Relaxed structures from a DFT study of interstitial H near the interface of pseudomorphic Si0.5Ge0.5 on Si(001)

They can include metastable forms and reference structures, such as a clean host or a free molecule. Learned potentials proposed many of the starting structures, and made any amorphous part.

A periodic cell (Ge60HSi180, net moment 1 μB), relaxed in r2SCAN:
241
Lattice="12.174 0 0 0 12.174 0 0 0 33.1968" pbc="T T T"
Ge 7.902 0.596 0.697
Si 11.585 1.821 0.681
Si 3.037 3.022 0.739
Si 6.668 4.265 0.68
Ge 10.339 5.471 0.676
Ge 1.827 6.67 0.722
Si 5.457 7.962 0.694
Ge 9.111 9.161 0.708
Ge 0.619 10.31 0.706
Si 4.262 11.571 0.729
Ge 0.02 0.023 2.111
Si 3.648 1.205 2.114
Ge 7.243 2.452 2.115
Ge 10.989 3.628 2.106
Si 2.404 4.817 2.118
Ge 6.066 6.108 2.06
Ge 9.777 7.317 2.136
Si 1.216 8.495 2.128
Si 4.881 9.759 2.097
Si 8.473 10.961 2.128
Si 1.859 0.61 3.513
Si 5.436 1.792 3.521
Ge 9.119 3.041 3.525
Si 0.616 4.26 3.527
Ge 4.22 5.475 3.504
Ge 7.89 6.73 3.53
Si 11.626 7.878 3.525
Ge 3.043 9.149 3.508
Si 6.671 10.359 3.505
Ge 10.313 11.561 3.502
Ge 1.223 2.424 4.934
Ge 4.852 3.62 4.947
Si 0.007 6.062 4.9
Si 3.629 7.307 4.898
Si 7.279 8.567 4.894
Ge 10.988 9.711 4.897
Si 2.457 11.001 4.908
Si 6.069 12.165 4.893
Ge 9.721 1.21 4.988
Ge 8.491 4.874 4.963
Si 7.84 0.606 6.313
Si 6.678 4.223 6.35
Ge 1.831 6.659 6.316
Ge 5.456 7.914 6.275
Ge 9.122 9.097 6.306
Ge 0.635 10.414 6.337
Si 4.257 11.598 6.277
Si 11.579 1.812 6.361
Si 3.025 3.057 6.366
Ge 10.375 5.473 6.362
Ge 3.643 1.214 7.742
Si 7.232 2.394 7.695
Si 10.977 3.604 7.722
Ge 6.042 6.059 7.733
Ge 1.186 8.516 7.743
Ge 4.839 9.779 7.698
Ge 8.543 10.985 7.715
Si 0 0.038 7.779
Si 2.439 4.846 7.753
Si 9.695 7.292 7.751
Ge 9.113 2.929 9.036
Si 5.47 1.864 9.14
Si 4.227 5.445 9.147
Si 7.861 6.752 9.082
Ge 6.69 10.378 9.142
Si 10.377 11.536 9.134
Si 1.811 0.618 9.159
Ge 0.604 4.236 9.167
Ge 11.508 7.887 9.189
Ge 3.024 9.151 9.177
H 10.065 5.396 9.439
Ge 8.715 4.935 10.351
Si 4.867 3.657 10.524
Si 10.919 9.749 10.55
Si 2.401 11 10.534
Ge 6.107 0.07 10.571
Ge 9.74 1.158 10.558
Si 1.282 2.422 10.568
Si 0.033 6.074 10.585
Ge 3.667 7.27 10.579
Ge 7.298 8.518 10.569
Ge 6.728 4.241 11.925
Ge 0.587 10.367 11.934
Ge 4.217 11.605 11.946
Si 7.935 0.615 12.011
Ge 11.614 1.812 11.965
Si 3.079 3.059 11.955
Ge 10.409 5.507 12.03
Si 1.835 6.644 11.964
Si 5.49 7.891 11.971
Si 9.126 9.185 11.953
Si 3.657 1.263 13.347
Ge 1.225 8.488 13.336
Ge 4.886 9.732 13.34
Si 7.35 2.434 13.363
Ge 10.971 3.635 13.437
Si 2.449 4.854 13.358
Ge 6.078 6.077 13.394
Ge 9.686 7.364 13.391
Si 8.56 10.977 13.357
Si 12.162 12.158 13.382
Ge 1.834 0.621 14.737
Ge 5.492 1.84 14.764
Si 9.104 3.055 14.788
Si 0.656 4.274 14.765
Si 4.23 5.452 14.784
Si 7.903 6.673 14.799
Ge 11.555 7.956 14.807
Ge 3.065 9.083 14.791
Ge 6.735 10.38 14.768
Si 10.36 11.559 14.753
Si 6.091 0.01 16.187
Ge 9.729 1.213 16.163
Ge 1.233 2.466 16.193
Si 4.875 3.674 16.17
Si 8.521 4.867 16.164
Ge 0.018 6.071 16.189
Si 3.664 7.252 16.187
Ge 7.313 8.501 16.196
Si 10.951 9.793 16.189
Ge 2.447 10.957 16.197
Si 6.699 4.271 17.535
Si 7.893 0.6 17.566
Si 11.562 1.833 17.572
Si 3.089 3.057 17.569
Si 10.329 5.46 17.555
Si 1.856 6.698 17.576
Si 5.456 7.896 17.568
Si 9.159 9.144 17.567
Si 0.588 10.361 17.57
Si 4.294 11.575 17.569
Si -0.001 0.012 18.929
Si 3.671 1.223 18.925
Si 7.302 2.443 18.908
Si 10.949 3.652 18.928
Si 2.452 4.87 18.932
Si 6.092 6.082 18.922
Si 9.752 7.302 18.912
Si 1.218 8.528 18.918
Si 4.87 9.735 18.92
Si 8.519 10.957 18.926
Si 1.834 0.616 20.279
Si 5.488 1.833 20.287
Si 9.123 3.043 20.282
Si 0.612 4.261 20.277
Si 4.272 5.478 20.292
Si 7.921 6.699 20.274
Si 11.573 7.906 20.28
Si 3.041 9.14 20.281
Si 6.697 10.339 20.284
Si 10.345 11.571 20.285
Si 9.735 1.219 21.646
Si 1.219 2.438 21.641
Si 8.523 4.873 21.64
Si 0.006 6.085 21.643
Si 3.655 7.31 21.64
Si 7.308 8.518 21.644
Si 10.957 9.738 21.636
Si 2.435 10.963 21.642
Si 6.091 12.173 21.639
Si 4.875 3.653 21.652
Si 7.912 0.606 23.005
Si 11.565 1.828 23
Si 3.043 3.046 23.003
Si 6.701 4.264 23.006
Si 10.351 5.478 23
Si 1.831 6.698 23.001
Si 5.48 7.914 23.002
Si 9.134 9.129 23.002
Si 0.607 10.35 22.998
Si 4.263 11.569 23
Si 12.171 0.001 24.361
Si 3.652 1.219 24.361
Si 7.306 2.434 24.363
Si 10.957 3.653 24.363
Si 2.436 4.872 24.363
Si 6.087 6.088 24.365
Si 9.741 7.303 24.362
Si 1.216 8.524 24.359
Si 4.871 9.741 24.359
Si 8.522 10.954 24.363
Si 1.824 0.612 25.719
Si 5.478 1.827 25.72
Si 9.132 3.041 25.724
Si 0.608 4.265 25.722
Si 4.261 5.477 25.723
Si 7.915 6.694 25.724
Si 11.565 7.915 25.723
Si 3.043 9.132 25.717
Si 6.695 10.346 25.721
Si 10.346 11.566 25.724
Si 6.084 -0.001 27.079
Si 9.738 1.216 27.087
Si 1.217 2.439 27.08
Si 4.87 3.65 27.083
Si 8.521 4.866 27.084
Si 12.172 6.09 27.085
Si 3.648 7.305 27.077
Si 7.302 8.52 27.082
Si 10.954 9.74 27.085
Si 2.433 10.959 27.076
Si 7.906 0.608 28.442
Si 11.568 1.827 28.443
Si 3.043 3.045 28.441
Si 6.695 4.255 28.445
Si 10.345 5.477 28.444
Si 1.825 6.7 28.443
Si 5.473 7.906 28.436
Si 9.125 9.132 28.445
Si 0.61 10.353 28.438
Si 4.257 11.565 28.437
Si 0.008 0.003 29.802
Si 3.647 1.217 29.8
Si 7.296 2.427 29.81
Si 10.957 3.65 29.805
Si 2.437 4.873 29.801
Si 6.077 6.08 29.8
Si 9.727 7.301 29.803
Si 1.215 8.531 29.8
Si 4.865 9.733 29.789
Si 8.515 10.96 29.805
Si 11.558 7.917 31.15
Si 1.833 0.605 31.173
Si 5.462 1.827 31.17
Si 9.127 3.036 31.161
Si 0.617 4.255 31.159
Si 4.257 5.477 31.173
Si 7.896 6.694 31.162
Si 3.046 9.132 31.16
Si 6.681 10.347 31.155
Si 10.351 11.573 31.152
Si 9.762 1.22 32.523
Si 1.232 2.435 32.534
Si 4.841 3.646 32.543
Si 8.482 4.854 32.51
Si 0.001 6.09 32.492
Si 3.663 7.316 32.524
Si 7.273 8.521 32.517
Si 10.95 9.745 32.501
Si 2.467 10.956 32.531
Si 6.052 12.162 32.517

A periodic cell (Ge60HSi180, net moment 1 μB), relaxed in r2SCAN:
241
Lattice="12.174 0 0 0 12.174 0 0 0 33.1968" pbc="T T T"
Ge 7.907 0.605 0.7
Si 11.585 1.829 0.681
Si 3.045 3.026 0.731
Si 6.672 4.271 0.68
Ge 10.343 5.478 0.676
Ge 1.831 6.676 0.719
Si 5.463 7.971 0.697
Ge 9.114 9.169 0.709
Ge 0.622 10.321 0.701
Si 4.263 11.575 0.729
Ge 0.023 0.033 2.112
Si 3.646 1.21 2.113
Ge 7.25 2.462 2.118
Ge 10.989 3.635 2.109
Si 2.417 4.82 2.108
Ge 6.072 6.115 2.059
Ge 9.782 7.324 2.135
Si 1.221 8.508 2.118
Si 4.891 9.771 2.102
Si 8.478 10.971 2.131
Si 1.857 0.622 3.52
Si 5.437 1.793 3.513
Ge 9.12 3.06 3.537
Si 0.633 4.258 3.513
Ge 4.227 5.479 3.5
Ge 7.897 6.735 3.53
Si 11.636 7.888 3.515
Ge 3.047 9.159 3.502
Si 6.68 10.374 3.516
Ge 10.317 11.575 3.505
Si 6.079 0.011 4.906
Ge 1.214 2.434 4.949
Ge 4.856 3.615 4.933
Si 0.036 6.066 4.87
Si 3.634 7.315 4.887
Si 7.286 8.572 4.894
Ge 11.001 9.719 4.893
Si 2.465 11.011 4.906
Ge 9.719 1.223 4.996
Ge 8.49 4.893 4.985
Si 7.843 0.644 6.337
Ge 10.415 5.508 6.334
Ge 1.842 6.667 6.307
Ge 5.449 7.94 6.268
Ge 9.125 9.132 6.304
Ge 0.644 10.429 6.334
Si 4.262 11.612 6.279
Si 11.563 1.832 6.383
Si 3.032 3.063 6.361
Si 6.657 4.239 6.354
Ge 3.651 1.226 7.744
Si 7.259 2.444 7.73
Si 10.967 3.646 7.734
Si 2.445 4.852 7.744
Ge 5.987 6.074 7.713
Si 9.768 7.337 7.718
Ge 1.21 8.531 7.732
Ge 4.848 9.796 7.698
Ge 8.547 11.009 7.721
Si 0.003 0.047 7.784
H 8.398 5.265 8.07
Si 7.972 6.513 8.969
Si 5.486 1.853 9.144
Ge 9.125 3.013 9.114
Ge 6.713 10.336 9.142
Si 10.385 11.54 9.14
Si 1.818 0.621 9.16
Ge 0.617 4.234 9.155
Si 4.213 5.441 9.161
Ge 11.543 7.914 9.186
Ge 3.04 9.153 9.176
Si 4.835 3.633 10.535
Ge 7.33 8.438 10.534
Si 2.403 10.997 10.533
Ge 6.115 0.041 10.572
Ge 9.743 1.164 10.552
Si 1.262 2.415 10.571
Ge 8.521 4.839 10.596
Si 0.031 6.073 10.56
Ge 3.65 7.263 10.586
Si 10.92 9.751 10.557
Si 9.121 9.163 11.943
Ge 0.589 10.366 11.937
Ge 4.218 11.595 11.945
Si 7.938 0.605 12.004
Ge 11.604 1.799 11.969
Si 3.051 3.045 11.956
Ge 6.646 4.21 11.983
Ge 10.387 5.495 11.974
Si 1.813 6.636 11.968
Si 5.501 7.865 11.951
Si 3.65 1.252 13.349
Ge 1.216 8.484 13.339
Ge 4.896 9.718 13.326
Si 8.556 10.964 13.347
Si 7.331 2.406 13.381
Ge 10.966 3.642 13.416
Si 2.433 4.844 13.361
Ge 6.049 6.076 13.421
Ge 9.698 7.346 13.374
Si 12.162 12.151 13.387
Ge 1.832 0.611 14.74
Si 10.355 11.548 14.748
Ge 5.48 1.819 14.776
Si 9.101 3.055 14.775
Si 0.642 4.265 14.762
Si 4.208 5.448 14.796
Si 7.908 6.66 14.787
Ge 11.547 7.949 14.808
Ge 3.069 9.069 14.781
Ge 6.735 10.368 14.763
Ge 9.724 1.209 16.153
Ge 1.225 2.458 16.192
Si 4.865 3.663 16.173
Si 8.515 4.859 16.161
Ge 0.012 6.064 16.189
Si 3.652 7.247 16.195
Ge 7.315 8.488 16.189
Si 10.945 9.786 16.188
Ge 2.448 10.944 16.192
Si 6.084 12.167 16.192
Si 6.692 4.264 17.532
Si 7.89 0.595 17.559
Si 11.555 1.825 17.568
Si 3.08 3.05 17.57
Si 10.322 5.453 17.553
Si 1.845 6.693 17.581
Si 5.455 7.887 17.563
Si 9.154 9.138 17.567
Si 0.585 10.351 17.566
Si 4.288 11.562 17.572
Si 12.17 0.004 18.925
Si 3.664 1.215 18.924
Si 7.297 2.437 18.904
Si 10.943 3.645 18.925
Si 2.446 4.864 18.933
Si 6.088 6.075 18.92
Si 9.747 7.296 18.911
Si 1.211 8.523 18.92
Si 4.868 9.724 18.921
Si 8.516 10.952 18.923
Si 1.829 0.61 20.277
Si 5.484 1.828 20.284
Si 9.119 3.038 20.28
Si 0.606 4.255 20.277
Si 4.268 5.473 20.291
Si 7.916 6.694 20.273
Si 11.566 7.902 20.281
Si 3.038 9.133 20.28
Si 6.694 10.335 20.282
Si 10.342 11.566 20.282
Si 9.732 1.215 21.643
Si 1.216 2.433 21.64
Si 4.873 3.649 21.65
Si 8.52 4.869 21.638
Si 0.003 6.08 21.642
Si 3.652 7.305 21.64
Si 7.306 8.514 21.642
Si 10.953 9.734 21.636
Si 2.433 10.958 21.641
Si 6.088 12.169 21.637
Si 7.91 0.603 23.003
Si 11.562 1.825 22.999
Si 3.041 3.043 23.001
Si 6.698 4.261 23.005
Si 10.347 5.475 22.999
Si 1.827 6.694 23.001
Si 5.478 7.912 23.001
Si 9.131 9.126 23.001
Si 0.604 10.347 22.997
Si 4.26 11.566 22.998
Si 12.17 -0.001 24.36
Si 3.65 1.218 24.36
Si 7.305 2.432 24.362
Si 10.956 3.651 24.361
Si 2.434 4.869 24.362
Si 6.086 6.087 24.363
Si 9.74 7.301 24.361
Si 1.214 8.522 24.358
Si 4.869 9.74 24.358
Si 8.52 10.952 24.362
Si 1.823 0.612 25.718
Si 5.477 1.827 25.718
Si 9.131 3.041 25.723
Si 0.607 4.264 25.721
Si 4.26 5.477 25.722
Si 7.914 6.694 25.722
Si 11.564 7.914 25.722
Si 3.042 9.132 25.716
Si 6.693 10.346 25.72
Si 10.345 11.565 25.723
Si 6.084 0 27.078
Si 9.739 1.217 27.085
Si 1.217 2.439 27.08
Si 4.871 3.651 27.081
Si 8.521 4.866 27.083
Si 12.172 6.09 27.084
Si 3.648 7.305 27.076
Si 7.302 8.52 27.081
Si 10.953 9.74 27.084
Si 2.433 10.959 27.075
Si 7.907 0.609 28.44
Si 11.568 1.829 28.441
Si 3.044 3.048 28.44
Si 6.695 4.257 28.444
Si 10.346 5.479 28.444
Si 1.825 6.702 28.442
Si 5.474 7.909 28.435
Si 9.124 9.133 28.444
Si 0.61 10.354 28.436
Si 4.257 11.568 28.436
Si 0.01 0.006 29.801
Si 3.649 1.22 29.799
Si 7.299 2.43 29.807
Si 10.959 3.653 29.804
Si 2.44 4.877 29.801
Si 6.08 6.084 29.8
Si 9.729 7.305 29.802
Si 1.217 8.533 29.799
Si 4.867 9.737 29.789
Si 8.516 10.963 29.804
Si 11.559 7.922 31.149
Si 1.835 0.61 31.172
Si 5.466 1.83 31.167
Si 9.13 3.041 31.16
Si 0.619 4.259 31.158
Si 4.26 5.483 31.173
Si 7.898 6.699 31.163
Si 3.047 9.136 31.158
Si 6.683 10.353 31.156
Si 10.353 11.577 31.15
Si 9.765 1.225 32.522
Si 1.234 2.44 32.534
Si 4.849 3.65 32.539
Si 8.486 4.859 32.509
Si 0.004 6.095 32.49
Si 3.668 7.323 32.525
Si 7.277 8.527 32.517
Si 10.951 9.752 32.499
Si 2.47 10.961 32.528
Si 6.055 12.169 32.519

A periodic cell (Ge60HSi180, net moment 1 μB), relaxed in r2SCAN:
241
Lattice="12.174 0 0 0 12.174 0 0 0 33.1968" pbc="T T T"
Ge 7.902 0.592 0.69
Si 11.581 1.817 0.677
Si 3.032 3.022 0.728
Si 6.664 4.264 0.673
Ge 10.335 5.471 0.668
Ge 1.814 6.674 0.707
Si 5.452 7.955 0.679
Ge 9.111 9.161 0.702
Ge 0.619 10.31 0.703
Si 4.257 11.57 0.723
Ge 6.064 6.108 2.049
Ge 0.015 0.02 2.112
Si 3.638 1.206 2.105
Ge 7.238 2.448 2.102
Ge 10.986 3.628 2.098
Si 2.387 4.82 2.095
Ge 9.776 7.316 2.129
Si 1.217 8.495 2.124
Si 4.874 9.747 2.076
Si 8.472 10.958 2.122
Si 1.852 0.614 3.514
Si 5.432 1.787 3.503
Ge 9.114 3.039 3.512
Si 0.612 4.259 3.518
Ge 4.197 5.488 3.469
Ge 7.89 6.728 3.524
Si 11.624 7.88 3.518
Ge 3.048 9.148 3.505
Si 6.664 10.336 3.479
Ge 10.309 11.557 3.507
Ge 1.207 2.429 4.94
Ge 4.817 3.628 4.898
Si 0.016 6.065 4.887
Si 3.638 7.306 4.895
Si 7.279 8.561 4.894
Ge 10.984 9.703 4.904
Si 2.454 11.001 4.901
Si 6.046 12.136 4.856
Ge 9.712 1.217 4.985
Ge 8.495 4.868 4.956
Si 7.817 0.552 6.258
Si 6.629 4.259 6.287
Ge 10.384 5.486 6.348
Ge 1.84 6.663 6.309
Ge 5.468 7.904 6.285
Ge 9.115 9.093 6.319
Ge 0.636 10.417 6.33
Si 4.254 11.589 6.271
Si 11.563 1.808 6.376
Si 3.027 3.056 6.357
Si 6.95 2.316 7.478
Ge 3.615 1.201 7.733
Si 11.082 3.66 7.712
Si 2.5 4.864 7.737
Ge 1.206 8.526 7.734
Ge 4.846 9.776 7.695
Ge 8.536 10.988 7.725
Si 12.17 0.033 7.783
Ge 6.092 6.059 7.751
Si 9.731 7.291 7.757
H 8.241 2.668 8.342
Si 7.935 6.703 9.114
Ge 6.692 10.363 9.147
Si 10.377 11.544 9.133
Si 1.795 0.613 9.167
Si 5.419 1.841 9.154
Ge 0.689 4.262 9.169
Si 4.267 5.455 9.15
Ge 11.536 7.91 9.182
Ge 3.036 9.155 9.178
Ge 9.489 3.133 9.363
Si 4.844 3.65 10.535
Si 2.409 10.999 10.539
Ge 6.119 0.059 10.574
Ge 9.805 1.127 10.631
Si 1.281 2.418 10.577
Ge 8.529 4.949 10.59
Si 0.05 6.09 10.566
Ge 3.67 7.27 10.581
Ge 7.319 8.499 10.564
Si 10.922 9.757 10.555
Ge 0.595 10.367 11.94
Si 7.937 0.624 12.019
Ge 11.661 1.799 12.023
Si 3.069 3.051 11.964
Ge 6.671 4.216 11.966
Ge 10.408 5.53 11.988
Si 1.836 6.644 11.971
Si 5.499 7.887 11.968
Si 9.132 9.187 11.958
Ge 4.225 11.605 11.952
Ge 1.23 8.49 13.345
Ge 4.899 9.73 13.34
Si 3.664 1.26 13.356
Si 7.346 2.426 13.388
Ge 10.971 3.661 13.422
Si 2.445 4.852 13.365
Ge 6.067 6.083 13.412
Ge 9.712 7.371 13.395
Si 8.57 10.982 13.359
Si 0.023 12.14 13.421
Ge 1.86 0.613 14.764
Ge 5.493 1.833 14.78
Si 9.113 3.068 14.786
Si 0.652 4.278 14.768
Si 4.225 5.454 14.794
Si 7.918 6.67 14.793
Ge 11.565 7.963 14.823
Ge 3.077 9.082 14.794
Ge 6.744 10.381 14.77
Si 10.369 11.561 14.763
Si 6.096 0.005 16.197
Ge 9.737 1.22 16.162
Ge 1.233 2.468 16.196
Si 4.875 3.673 16.178
Si 8.525 4.87 16.168
Ge 0.022 6.072 16.197
Si 3.665 7.253 16.196
Ge 7.323 8.497 16.193
Si 10.958 9.797 16.199
Ge 2.465 10.947 16.215
Si 6.701 4.272 17.537
Si 7.901 0.603 17.565
Si 11.566 1.834 17.576
Si 3.089 3.059 17.574
Si 10.331 5.461 17.559
Si 1.858 6.699 17.584
Si 5.465 7.895 17.568
Si 9.163 9.144 17.571
Si 0.596 10.362 17.578
Si 4.306 11.57 17.584
Si 0.004 0.013 18.934
Si 3.672 1.223 18.928
Si 7.305 2.444 18.91
Si 10.951 3.652 18.931
Si 2.454 4.87 18.938
Si 6.096 6.082 18.924
Si 9.755 7.302 18.916
Si 1.221 8.529 18.924
Si 4.88 9.729 18.928
Si 8.524 10.958 18.927
Si 1.837 0.617 20.283
Si 5.491 1.834 20.287
Si 9.126 3.043 20.284
Si 0.614 4.262 20.281
Si 4.276 5.479 20.295
Si 7.924 6.699 20.277
Si 11.575 7.906 20.284
Si 3.046 9.139 20.284
Si 6.704 10.339 20.288
Si 10.349 11.571 20.287
Si 6.093 -0.001 21.639
Si 9.736 1.219 21.646
Si 1.221 2.438 21.643
Si 8.525 4.872 21.641
Si 0.008 6.084 21.646
Si 3.658 7.309 21.643
Si 7.313 8.517 21.647
Si 10.959 9.737 21.638
Si 2.438 10.963 21.644
Si 4.878 3.654 21.653
Si 7.914 0.606 23.005
Si 11.566 1.828 23
Si 3.046 3.046 23.003
Si 6.703 4.264 23.007
Si 10.352 5.477 23.001
Si 1.832 6.697 23.003
Si 5.483 7.914 23.003
Si 9.137 9.128 23.003
Si 0.609 10.35 22.998
Si 4.265 11.569 23
Si 12.171 0 24.36
Si 3.653 1.219 24.36
Si 7.307 2.434 24.363
Si 10.958 3.652 24.362
Si 2.437 4.871 24.363
Si 6.088 6.088 24.365
Si 9.742 7.302 24.363
Si 1.217 8.524 24.359
Si 4.871 9.741 24.358
Si 8.523 10.954 24.363
Si 1.824 0.611 25.716
Si 5.478 1.826 25.719
Si 9.132 3.041 25.722
Si 0.608 4.265 25.721
Si 4.262 5.477 25.722
Si 7.915 6.694 25.722
Si 11.566 7.915 25.722
Si 3.043 9.132 25.715
Si 6.695 10.346 25.72
Si 10.346 11.565 25.722
Si 9.737 1.216 27.084
Si 1.216 2.437 27.077
Si 4.869 3.649 27.081
Si 8.52 4.865 27.082
Si 12.171 6.089 27.083
Si 3.647 7.304 27.075
Si 7.3 8.52 27.079
Si 10.952 9.739 27.082
Si 2.433 10.958 27.073
Si 6.084 12.172 27.077
Si 7.906 0.607 28.439
Si 11.566 1.826 28.438
Si 3.041 3.043 28.437
Si 6.694 4.255 28.443
Si 10.344 5.476 28.44
Si 1.824 6.699 28.44
Si 5.472 7.906 28.433
Si 9.122 9.132 28.44
Si 0.609 10.352 28.433
Si 4.256 11.565 28.434
Si 0.006 0.002 29.797
Si 3.646 1.215 29.796
Si 7.294 2.426 29.805
Si 10.954 3.649 29.8
Si 2.433 4.87 29.795
Si 6.074 6.08 29.796
Si 9.723 7.302 29.796
Si 1.213 8.53 29.794
Si 4.863 9.733 29.785
Si 8.514 10.96 29.801
Si 11.553 7.919 31.14
Si 10.351 11.572 31.148
Si 1.83 0.603 31.167
Si 5.46 1.825 31.165
Si 9.126 3.035 31.157
Si 0.613 4.253 31.154
Si 4.252 5.473 31.164
Si 7.893 6.694 31.157
Si 3.043 9.131 31.154
Si 6.679 10.347 31.15
Si 9.76 1.219 32.517
Si 1.227 2.432 32.528
Si 4.838 3.645 32.536
Si 8.478 4.853 32.503
Si 12.166 6.091 32.478
Si 3.656 7.31 32.514
Si 7.272 8.521 32.511
Si 10.95 9.744 32.495
Si 2.463 10.955 32.525
Si 6.048 12.162 32.513
